Relaxed structures from a DFT study of the intrinsic stacking fault on (111) in a random fcc Cu0.75Pd0.25 alloy

They can include metastable forms and reference structures, such as a clean host or a free molecule. Learned potentials proposed many of the starting structures, and made any amorphous part.

The alloy (54 Cu and 18 Pd atoms), relaxed in r2SCAN:
72
Lattice="7.7947 -4.5003 0 0 9.0005 0 1.2991 0.75 12.7481" pbc="T T T"
Cu 7.729 -1.534 1.036
Pd 2.584 2.924 1.022
Cu 6.474 5.236 1.025
Pd 1.206 5.263 1.015
Cu 5.215 -1.49 1.07
Cu 1.211 0.768 1.06
Cu 3.944 0.78 1.092
Cu 6.461 0.771 1.101
Cu 5.225 3.005 1.056
Cu 7.755 3.065 1.113
Cu 3.905 5.224 1.053
Pd 2.573 7.627 1.082
Cu 6.57 -0.714 3.111
Cu 7.839 -2.987 3.156
Cu 3.893 -0.701 3.171
Cu 2.584 1.438 3.172
Cu 5.225 1.488 3.15
Cu 7.733 1.528 3.191
Cu 1.284 3.719 3.176
Pd 3.944 3.724 3.183
Cu 6.538 3.769 3.187
Pd 2.56 6.025 3.238
Pd 5.271 6.065 3.181
Cu 1.248 8.309 3.224
Pd 5.239 -0.087 5.227
Cu 7.839 -0.03 5.216
Cu 1.306 2.21 5.223
Cu 6.529 -2.299 5.274
Cu 2.574 -0.014 5.293
Pd 3.88 2.26 5.338
Cu 6.466 2.334 5.258
Cu 7.769 4.554 5.313
Cu 2.571 4.486 5.361
Cu 5.21 4.539 5.358
Cu 3.884 6.713 5.369
Pd 1.219 6.78 5.392
Pd 7.832 -1.569 7.308
Cu 5.164 -1.592 7.408
Cu 1.299 0.716 7.413
Pd 6.588 0.863 7.374
Cu 2.632 3.006 7.449
Cu 1.361 5.237 7.443
Cu 3.904 5.217 7.426
Cu 6.483 5.228 7.434
Cu 2.601 7.49 7.438
Pd 3.871 0.707 7.506
Cu 5.213 3.063 7.456
Cu 7.802 3.099 7.488
Pd 6.437 -0.801 9.499
Cu 7.807 1.549 9.544
Cu 6.499 3.738 9.537
Cu 5.22 5.904 9.52
Cu 1.316 8.31 9.526
Cu 7.79 -3.076 9.558
Cu 3.871 -0.712 9.605
Cu 2.606 1.476 9.601
Cu 5.204 1.54 9.568
Pd 1.33 3.685 9.579
Cu 3.941 3.708 9.551
Pd 2.635 6.052 9.571
Cu 5.191 3.015 11.641
Cu 7.794 -1.557 11.71
Pd 6.495 0.747 11.72
Cu 1.312 0.804 11.686
Cu 3.871 0.823 11.678
Cu 2.584 2.975 11.688
Pd 7.85 3.059 11.685
Cu 1.299 5.2 11.682
Cu 3.882 5.165 11.654
Cu 6.49 5.222 11.673
Pd 5.15 7.393 11.691
Cu 2.594 7.58 11.679

The alloy (54 Cu and 18 Pd atoms), relaxed in r2SCAN:
72
Lattice="7.7941 -4.4999 0 0 8.9999 0 -1.299 0.75 12.753" pbc="T T T"
Cu 2.55 1.501 1.025
Cu 5.222 1.501 1.034
Cu 3.884 3.716 1.03
Cu 5.208 -2.962 1.091
Cu 6.536 -0.782 1.113
Cu 1.279 -0.723 1.079
Pd 3.859 -0.731 1.085
Cu 0.016 1.529 1.069
Cu 1.318 3.669 1.124
Pd 6.509 3.8 1.08
Pd 2.571 5.93 1.07
Cu -0.001 5.984 1.09
Pd 3.839 2.259 3.116
Cu 6.525 -2.326 3.187
Pd 5.254 -0.109 3.236
Cu 0.033 0.024 3.233
Cu 2.541 -0.022 3.213
Cu 1.268 2.214 3.187
Pd 6.618 2.237 3.21
Cu 0.088 4.447 3.183
Cu 2.602 4.498 3.221
Cu 5.181 4.548 3.193
Cu 3.896 6.702 3.244
Cu 1.362 6.76 3.213
Cu -0.013 2.916 5.237
Cu 1.365 5.269 5.247
Cu 6.517 -3.733 5.306
Cu 1.259 0.76 5.316
Cu 2.565 3.004 5.27
Pd 5.245 3.051 5.331
Cu 3.903 5.265 5.294
Cu 2.596 7.485 5.28
Cu 5.196 -1.586 5.371
Pd 3.823 0.706 5.396
Pd 6.62 0.67 5.441
Cu 0.089 7.527 5.35
Pd 1.228 3.713 7.337
Cu 1.318 -0.69 7.403
Cu -0.036 1.496 7.392
Cu 6.553 3.79 7.413
Pd 2.599 6.082 7.436
Cu 5.229 -3.003 7.455
Cu 6.425 -0.825 7.484
Cu 3.921 -0.744 7.485
Cu 5.183 1.445 7.484
Cu 2.553 1.478 7.493
Pd 3.931 3.721 7.503
Cu 0.017 6.084 7.476
Cu 2.609 -0.013 9.517
Pd 0.03 0.072 9.547
Pd 6.414 2.294 9.547
Cu 3.907 -2.191 9.56
Cu 6.447 -2.242 9.585
Cu 5.169 -0.027 9.55
Cu 1.338 2.26 9.586
Cu 3.838 2.265 9.581
Pd -0.001 4.464 9.567
Cu 2.58 4.507 9.567
Cu 5.187 4.572 9.576
Cu 1.315 6.772 9.606
Pd 3.853 0.762 11.631
Pd 3.852 5.305 11.644
Cu 2.534 7.528 11.648
Cu 6.504 -3.714 11.695
Cu 5.205 -1.497 11.709
Cu 1.251 0.779 11.701
Cu 0.001 2.959 11.711
Cu 2.547 3.016 11.691
Cu 5.186 3.047 11.701
Cu 1.291 5.234 11.684
Cu -0.011 7.558 11.713
Pd 6.531 0.745 11.792

The alloy (54 Cu and 18 Pd atoms), relaxed in r2SCAN:
72
Lattice="7.7941 -4.4999 0 0 8.9999 0 0 -1.5 12.7434" pbc="T T T"
Cu 6.524 -3.778 1.049
Pd 5.208 -1.506 1.002
Cu 3.813 0.796 1.048
Cu 2.606 -1.477 1.079
Cu 1.293 0.76 1.085
Cu 6.448 0.779 1.065
Cu 0.037 2.93 1.066
Cu 5.161 2.942 1.084
Cu 2.543 2.97 1.076
Pd 3.858 5.193 1.116
Cu 1.334 5.259 1.062
Pd 0.01 7.487 1.069
Pd 0.091 4.527 3.131
Pd 6.514 -2.367 3.204
Cu 3.852 -2.268 3.225
Cu 0.022 -0.053 3.223
Cu 2.544 -0.002 3.18
Pd 5.105 0.059 3.167
Cu 1.349 2.208 3.186
Cu 3.862 2.29 3.174
Cu 6.487 2.291 3.206
Cu 5.201 4.433 3.221
Cu 2.636 4.487 3.244
Cu 1.349 6.774 3.229
Cu 2.563 -1.478 5.316
Cu 1.286 0.681 5.261
Cu 3.854 0.772 5.285
Pd 6.561 0.805 5.34
Cu 2.655 3.013 5.259
Cu 5.2 3.012 5.28
Cu 3.899 5.235 5.275
Cu 1.383 5.279 5.338
Cu 0.03 7.523 5.308
Cu 6.49 -3.829 5.369
Pd 5.127 -1.535 5.406
Pd 0.109 2.935 5.408
Cu 1.27 -0.755 7.401
Pd 2.534 1.463 7.36
Pd 3.904 3.831 7.431
Cu 6.535 3.751 7.443
Cu 0.07 6.045 7.416
Cu 2.622 6.058 7.392
Cu 7.733 -3.06 7.473
Cu 5.226 -2.996 7.484
Cu 3.856 -0.772 7.498
Cu 6.488 -0.803 7.485
Pd 5.236 1.479 7.495
Cu 1.313 3.826 7.463
Cu 3.918 -2.275 9.512
Pd 7.726 0.042 9.547
Cu 7.765 -4.5 9.567
Cu 6.466 -2.277 9.55
Cu 2.649 0.004 9.601
Cu 5.141 0.032 9.569
Pd 1.306 2.212 9.585
Cu 3.893 2.261 9.578
Cu 6.509 2.316 9.556
Cu 2.625 4.514 9.591
Cu 5.22 4.536 9.56
Pd 1.354 6.813 9.56
Cu 6.53 -3.764 11.643
Pd 5.105 -1.442 11.611
Pd 5.218 3.002 11.648
Cu 3.853 5.258 11.634
Cu 2.551 -1.489 11.742
Cu 1.304 0.695 11.712
Cu 3.826 0.791 11.707
Cu 6.472 0.777 11.69
Cu 2.601 3.003 11.691
Cu 1.346 5.263 11.696
Cu 0.022 7.517 11.689
Pd 0.014 2.994 11.783

The alloy (54 Cu and 18 Pd atoms), relaxed in r2SCAN:
72
Lattice="7.7941 -4.4999 0 0 8.9999 0 1.299 0.75 12.7484" pbc="T T T"
Pd 5.183 -1.494 1.047
Cu 3.814 0.76 1.048
Cu 5.151 2.968 1.031
Pd 7.777 3.042 0.982
Cu 7.844 -1.557 1.09
Cu 1.301 0.768 1.063
Cu 6.454 0.769 1.059
Cu 2.573 2.948 1.071
Cu 1.316 5.216 1.076
Pd 3.848 5.2 1.108
Cu 6.518 5.281 1.081
Cu 2.582 7.511 1.068
Pd 7.865 1.481 3.143
Cu 7.835 -3.075 3.194
Pd 6.544 -0.86 3.229
Cu 3.862 -0.774 3.209
Cu 2.555 1.471 3.172
Pd 5.111 1.519 3.158
Cu 1.356 3.683 3.171
Cu 3.863 3.76 3.228
Cu 6.464 3.793 3.153
Cu 2.642 6.02 3.22
Cu 5.193 5.956 3.221
Cu 1.351 8.27 3.151
Cu 5.164 -1.513 5.311
Cu 3.849 0.743 5.333
Cu 1.335 0.776 5.299
Cu 2.607 2.915 5.255
Cu 5.19 3.037 5.278
Pd 7.844 3.079 5.284
Cu 3.957 5.266 5.271
Cu 6.504 5.296 5.275
Cu 2.656 7.521 5.314
Cu 7.824 -1.571 5.37
Pd 6.435 0.727 5.429
Pd 1.403 5.172 5.375
Cu 7.835 -2.996 7.441
Cu 3.91 -0.704 7.401
Cu 2.565 1.493 7.403
Pd 3.836 3.708 7.361
Cu 2.608 6.068 7.447
Cu 1.361 8.289 7.401
Cu 6.528 -0.748 7.495
Cu 5.151 1.473 7.506
Cu 7.799 1.454 7.48
Cu 1.244 3.698 7.477
Pd 6.542 3.724 7.49
Pd 5.206 6.074 7.452
Cu 5.214 -0.027 9.521
Pd 1.238 6.792 9.537
Cu 6.522 -2.205 9.568
Cu 7.767 -0.021 9.553
Pd 2.646 0.064 9.555
Cu 1.266 2.262 9.569
Cu 3.943 2.254 9.6
Cu 6.44 2.272 9.564
Pd 2.612 4.468 9.586
Cu 5.2 4.505 9.583
Cu 7.808 4.57 9.551
Cu 3.927 6.765 9.597
Pd 6.406 0.801 11.625
Cu 5.15 -1.49 11.652
Cu 7.822 -1.496 11.668
Cu 1.317 0.804 11.667
Cu 3.848 0.761 11.734
Cu 2.606 2.959 11.719
Cu 5.127 3.031 11.698
Cu 7.759 3.023 11.662
Cu 3.901 5.25 11.7
Pd 6.524 5.264 11.652
Cu 2.645 7.507 11.69
Pd 1.31 5.246 11.783

The alloy (54 Cu and 18 Pd atoms), relaxed in r2SCAN:
72
Lattice="7.7941 -4.4999 0 0 8.9999 0 -1.299 0.75 12.7455" pbc="T T T"
Pd 5.166 -1.49 1.022
Cu 3.806 0.765 1.037
Cu 6.451 0.784 1.044
Cu 5.148 2.984 1.027
Pd -0.028 7.559 0.986
Cu 6.511 -3.703 1.088
Cu 1.293 0.772 1.082
Cu 0.052 2.952 1.079
Cu 2.571 2.954 1.083
Cu 1.295 5.228 1.093
Pd 3.832 5.209 1.13
Cu 2.559 7.512 1.081
Pd 5.099 1.53 3.121
Cu 3.823 -0.777 3.175
Pd 6.53 -0.829 3.163
Cu 1.302 -0.712 3.192
Cu 0.022 1.456 3.19
Cu 2.54 1.479 3.179
Cu 1.365 3.715 3.17
Cu 3.872 3.757 3.235
Cu 6.463 3.817 3.166
Pd 0.056 6.039 3.163
Cu 2.612 6.013 3.246
Cu 5.185 5.981 3.226
Cu 6.517 -2.297 5.327
Cu 0.024 0.039 5.285
Cu 2.548 -0.027 5.296
Cu 1.323 2.184 5.27
Cu 3.822 2.234 5.289
Pd 0.084 4.467 5.347
Cu 2.654 4.488 5.277
Cu 5.205 4.573 5.271
Cu 3.886 6.71 5.285
Cu 1.323 6.792 5.304
Pd 5.114 -0.065 5.357
Pd 6.464 2.351 5.372
Cu 5.256 -2.955 7.425
Cu 1.297 -0.735 7.399
Cu 2.629 1.401 7.414
Cu 0.01 1.479 7.403
Pd 4.037 3.706 7.407
Cu 6.578 3.833 7.426
Pd 2.614 6.047 7.448
Cu 3.905 -0.758 7.481
Cu 6.495 -0.781 7.472
Cu 5.19 1.413 7.461
Pd 1.364 3.618 7.475
Cu -0.003 6.011 7.46
Cu 2.618 -0.04 9.504
Cu 5.181 -0.033 9.535
Cu 3.845 2.268 9.521
Pd 6.428 2.283 9.523
Cu 5.211 4.577 9.543
Cu 3.928 -2.21 9.564
Cu 6.482 -2.241 9.559
Pd 0.055 0.05 9.577
Cu 1.372 2.213 9.637
Pd 0.043 4.452 9.608
Cu 2.647 4.495 9.589
Cu 1.33 6.747 9.595
Pd 3.809 0.807 11.598
Cu 5.158 3.033 11.644
Cu 2.541 7.513 11.643
Cu 6.51 -3.686 11.665
Cu 5.229 -1.489 11.654
Cu 0.015 2.954 11.732
Cu 2.537 3.04 11.7
Cu 1.307 5.251 11.714
Pd 3.926 5.28 11.663
Cu 0.037 7.502 11.694
Cu 1.248 0.754 11.751
Pd 6.508 0.752 11.774

The alloy (54 Cu and 18 Pd atoms), relaxed in r2SCAN:
72
Lattice="7.7941 -4.4999 0 0 8.9999 0 0 -1.5 12.742" pbc="T T T"
Pd 5.181 -1.489 1.038
Cu 3.814 0.763 1.041
Cu 5.158 2.971 1.012
Pd 7.782 3.045 1.003
Cu 6.515 -3.717 1.079
Cu 2.574 -1.486 1.081
Cu 1.301 0.762 1.084
Cu 6.48 0.77 1.06
Cu 0.056 2.938 1.095
Cu 2.576 2.95 1.065
Cu 1.317 5.218 1.083
Pd 3.845 5.204 1.108
Pd 5.12 1.526 3.116
Cu 5.193 -3.037 3.228
Cu 3.838 -0.764 3.181
Pd 6.542 -0.846 3.201
Cu 1.317 -0.718 3.207
Cu 0.02 1.435 3.188
Cu 2.552 1.483 3.175
Cu 1.376 3.704 3.168
Cu 3.884 3.753 3.208
Cu 6.476 3.806 3.156
Pd 0.108 6.006 3.172
Cu 2.643 6.021 3.224
Cu 1.284 2.17 5.239
Cu 2.658 4.526 5.238
Cu 6.48 -2.323 5.347
Cu 3.889 -2.247 5.259
Cu 0.016 0.023 5.297
Cu 2.554 0.016 5.292
Cu 3.851 2.274 5.267
Pd 6.54 2.32 5.304
Cu 5.195 4.523 5.273
Cu 1.378 6.79 5.336
Pd 5.117 -0.03 5.38
Pd 0.116 4.427 5.399
Pd 2.507 3 7.347
Cu 6.524 -3.755 7.43
Cu 7.729 -1.592 7.436
Cu 2.621 -1.413 7.392
Cu 1.271 0.696 7.398
Cu 6.505 0.745 7.444
Cu 1.308 5.33 7.437
Pd 3.901 5.355 7.411
Cu 0.054 7.52 7.428
Cu 5.225 -1.455 7.493
Cu 3.846 0.757 7.467
Pd 5.223 2.989 7.489
Cu 7.737 -4.527 9.55
Cu 6.46 -2.294 9.534
Cu 3.925 -2.227 9.547
Pd 7.764 -0.02 9.525
Cu 5.165 0.072 9.515
Cu 2.666 -0.021 9.577
Pd 1.314 2.128 9.583
Cu 3.895 2.248 9.573
Cu 6.514 2.265 9.562
Cu 2.642 4.478 9.583
Cu 5.189 4.551 9.577
Pd 1.359 6.793 9.572
Pd 5.127 -1.424 11.616
Pd 5.226 3.012 11.645
Cu 3.849 5.269 11.646
Cu 6.523 -3.75 11.657
Cu 2.557 -1.493 11.743
Cu 1.306 0.682 11.729
Cu 3.831 0.783 11.68
Cu 6.49 0.772 11.652
Cu 2.603 2.992 11.688
Cu 1.347 5.243 11.695
Cu 0.023 7.543 11.669
Pd 0.027 2.976 11.782

The alloy (54 Cu and 18 Pd atoms), relaxed in r2SCAN:
72
Lattice="7.7941 -4.4999 0 0 8.9999 0 1.299 0.75 12.7453" pbc="T T T"
Cu 3.796 0.753 1.045
Cu 5.159 2.96 1.013
Pd 7.782 3.053 0.989
Pd 5.173 -1.504 1.084
Cu 7.848 -1.532 1.075
Cu 1.297 0.778 1.058
Cu 6.489 0.757 1.058
Cu 2.579 2.952 1.054
Cu 1.326 5.23 1.073
Pd 3.85 5.192 1.115
Cu 6.515 5.282 1.089
Cu 2.574 7.519 1.069
Pd 5.122 1.511 3.112
Cu 7.82 -3.065 3.171
Pd 6.554 -0.852 3.218
Cu 3.832 -0.771 3.196
Cu 2.55 1.481 3.164
Pd 7.905 1.505 3.161
Cu 1.381 3.706 3.156
Cu 3.889 3.742 3.212
Cu 6.479 3.793 3.156
Cu 2.647 6.017 3.223
Cu 5.197 5.951 3.244
Cu 1.319 8.283 3.19
Cu 1.282 2.172 5.226
Cu 2.661 4.515 5.235
Cu 2.553 0.009 5.292
Cu 3.856 2.246 5.258
Pd 6.543 2.3 5.306
Cu 5.202 4.507 5.28
Cu 7.81 4.521 5.274
Cu 3.89 6.733 5.274
Cu 1.383 6.783 5.32
Cu 6.49 -2.332 5.357
Pd 5.116 -0.052 5.386
Pd 7.917 -0.07 5.406
Pd 2.529 2.96 7.327
Cu 1.265 0.743 7.365
Cu 7.861 3.052 7.379
Cu 6.526 5.239 7.431
Cu 1.329 5.331 7.435
Pd 3.905 5.318 7.416
Cu 2.619 7.555 7.393
Cu 7.726 -1.562 7.454
Cu 5.212 -1.502 7.489
Cu 3.846 0.712 7.487
Cu 6.474 0.677 7.456
Pd 5.226 2.951 7.484
Cu 7.765 -2.983 9.509
Pd 7.727 1.542 9.465
Cu 6.461 3.793 9.548
Pd 1.345 8.336 9.548
Cu 3.937 -0.752 9.564
Cu 6.454 -0.789 9.564
Cu 2.65 1.533 9.563
Cu 5.123 1.484 9.572
Pd 1.299 3.717 9.56
Cu 3.911 3.775 9.6
Cu 2.643 6.041 9.572
Cu 5.199 6.016 9.556
Cu 5.147 -1.507 11.661
Cu 7.816 -1.489 11.707
Cu 1.333 0.845 11.661
Cu 3.826 0.754 11.683
Pd 6.402 0.781 11.676
Cu 2.629 2.995 11.711
Cu 5.14 3.016 11.675
Cu 7.785 3.015 11.66
Pd 1.352 5.29 11.745
Cu 3.914 5.252 11.66
Pd 6.533 5.259 11.651
Cu 2.653 7.531 11.677
